Relaxed crystal structures

BaAl11 (I41/amd), relaxed in r2SCAN:
{"group": "I4_1/amd", "origin": 2, "cell": {"a": 11.186, "c": 7.249}, "sites": [["Ba", "4a", 0, 0.75, 0.125], ["Al", "4b", 0, 0.25, 0.375], ["Al", "8d", 0, 0, 0.5], ["Al", "32i", 0.1248, 0.0436, 0.1838]]}

BaCd11 (I41/amd), relaxed in r2SCAN:
{"group": "I4_1/amd", "origin": 2, "cell": {"a": 12.045, "c": 7.777}, "sites": [["Ba", "4a", 0, 0.75, 0.125], ["Cd", "4b", 0, 0.25, 0.375], ["Cd", "8d", 0, 0, 0.5], ["Cd", "32i", 0.1213, 0.0447, 0.1767]]}

LaAl11 (I41/amd), relaxed in r2SCAN:
{"group": "I4_1/amd", "origin": 2, "cell": {"a": 10.958, "c": 7.231}, "sites": [["La", "4a", 0, 0.75, 0.125], ["Al", "4b", 0, 0.25, 0.375], ["Al", "8d", 0, 0, 0.5], ["Al", "32i", 0.1228, 0.0432, 0.181]]}

BaMg11 (I41/amd), relaxed in r2SCAN:
{"group": "I4_1/amd", "origin": 2, "cell": {"a": 12.467, "c": 8.034}, "sites": [["Ba", "4a", 0, 0.75, 0.125], ["Mg", "4b", 0, 0.25, 0.375], ["Mg", "8d", 0, 0, 0.5], ["Mg", "32i", 0.1243, 0.0445, 0.1838]]}

BaZn11 (I41/amd), relaxed in r2SCAN:
{"group": "I4_1/amd", "origin": 2, "cell": {"a": 10.704, "c": 6.906}, "sites": [["Ba", "4a", 0, 0.75, 0.125], ["Zn", "4b", 0, 0.25, 0.375], ["Zn", "8d", 0, 0, 0.5], ["Zn", "32i", 0.1243, 0.0427, 0.1854]]}

LaZn11 (I41/amd), relaxed in revTPSS:
{"group": "I4_1/amd", "origin": 2, "cell": {"a": 10.443, "c": 6.739}, "sites": [["La", "4a", 0, 0.75, 0.125], ["Zn", "4b", 0, 0.25, 0.375], ["Zn", "8d", 0, 0, 0.5], ["Zn", "32i", 0.1226, 0.0438, 0.1796]]}
